Relaxed surfaces of NiCu3 (Cmmm)

Miller indices refer to the conventional cell with roughly a = 2.6 Å, b = 4.1 Å, c = 8.2 Å. A slab's termination, or an adsorbate's site, needn't be the most stable one. Unless it was free, the lattice is the bulk crystal's, which may come from another functional.

A (221) slab (30 Cu and 10 Ni atoms, net moment 4.6 μB), relaxed in r2SCAN with the first 16 atoms held:
40
Lattice="2.4453 0 0 1.0218 16.645 0 0 0 25.4204" pbc="T T F"
Cu 2.135 1.575 10.645
Cu 1.423 11.965 10.923
Cu 2.135 5.71 11.201
Ni 1.423 16.052 11.473
Cu 2.135 9.749 11.745
Cu 0.402 3.494 12.024
Cu 2.135 13.884 12.302
Ni 2.847 7.581 12.574
Cu 1.113 1.278 12.846
Cu 2.847 11.668 13.125
Cu 1.113 5.413 13.403
Ni 2.847 15.756 13.675
Cu 1.113 9.453 13.947
Cu 1.825 3.198 14.225
Cu 1.113 13.588 14.504
Ni 1.825 7.285 14.776
Ni 3.369 16.569 7.333
Cu 2.386 4.067 7.761
Cu 1.92 14.434 7.855
Cu 1.066 1.909 8.236
Ni 2.431 8.147 8.441
Cu 2.537 12.241 8.743
Cu 1.124 6.012 8.796
Ni 2.256 16.361 9.343
Cu 1.16 10.098 9.356
Cu 1.26 3.781 9.853
Cu 3.224 14.196 10.054
Ni 1.251 7.864 10.439
Cu 0.27 1.018 15.011
Cu 1.817 11.395 15.366
Cu 2.707 5.08 15.555
Ni 1.613 15.435 15.911
Cu 2.665 9.184 16.096
Cu 0.57 2.864 16.636
Cu 2.589 13.321 16.711
Ni 0.587 6.979 17
Cu 1.677 0.64 17.098
Cu 0.783 11.059 17.56
Cu 1.67 4.881 17.666
Cu 1.69 8.819 18.196

A (332) slab (42 Cu and 14 Ni atoms, net moment 6.7 μB), relaxed in r2SCAN with the first 24 atoms held:
56
Lattice="2.4453 0 0 -0.4017 25.1399 0 0 0 23.6237" pbc="T T F"
Cu 0 4.059 9.99
Cu 1.734 10.32 9.985
Ni 1.022 16.629 9.99
Cu 0.31 22.938 9.994
Cu 0.712 1.81 10.714
Ni 0 8.118 10.719
Cu 1.734 14.427 10.723
Cu 1.022 20.688 10.719
Cu 0 12.177 11.447
Cu 1.734 18.439 11.443
Ni 1.022 24.747 11.447
Cu 0.712 5.916 11.452
Cu 1.423 3.666 12.176
Cu 0.712 9.928 12.172
Ni 0 16.236 12.176
Cu 1.734 22.545 12.181
Cu 2.135 1.417 12.901
Ni 1.423 7.726 12.905
Cu 0.712 14.034 12.909
Cu 0 20.296 12.905
Cu 2.135 5.523 13.638
Cu 1.423 11.785 13.634
Cu 0.712 18.046 13.63
Ni 0 24.355 13.634
Cu 0.126 6.745 7.226
Cu 1.96 12.904 7.209
Cu 1.225 19.136 7.24
Ni 0.918 0.337 7.34
Cu 1.03 4.48 7.784
Cu 0.31 10.645 7.781
Cu 1.449 23.283 7.795
Ni 2.167 16.962 7.895
Cu 2.063 2.285 8.338
Cu 0.756 14.824 8.331
Cu -0.013 21.104 8.338
Ni 1.231 8.523 8.506
Ni 2.258 0.011 9.331
Cu 1.604 6.286 9.314
Cu 0.871 12.55 9.284
Cu 0.156 18.854 9.321
Cu 0.553 3.294 14.339
Cu 2.265 9.558 14.31
Ni 1.611 15.833 14.293
Cu 0.866 22.13 14.303
Ni 0.193 7.321 15.118
Cu 0.667 1.019 15.293
Cu 1.806 13.559 15.285
Cu 1.035 19.88 15.285
Ni 1.3 24.021 15.729
Cu 1.114 5.199 15.843
Cu 0.393 11.364 15.84
Cu 2.018 17.701 15.829
Ni 0.505 15.507 16.284
Cu 1.909 2.939 16.415
Cu 1.298 9.099 16.397
Cu -0.203 21.848 16.384
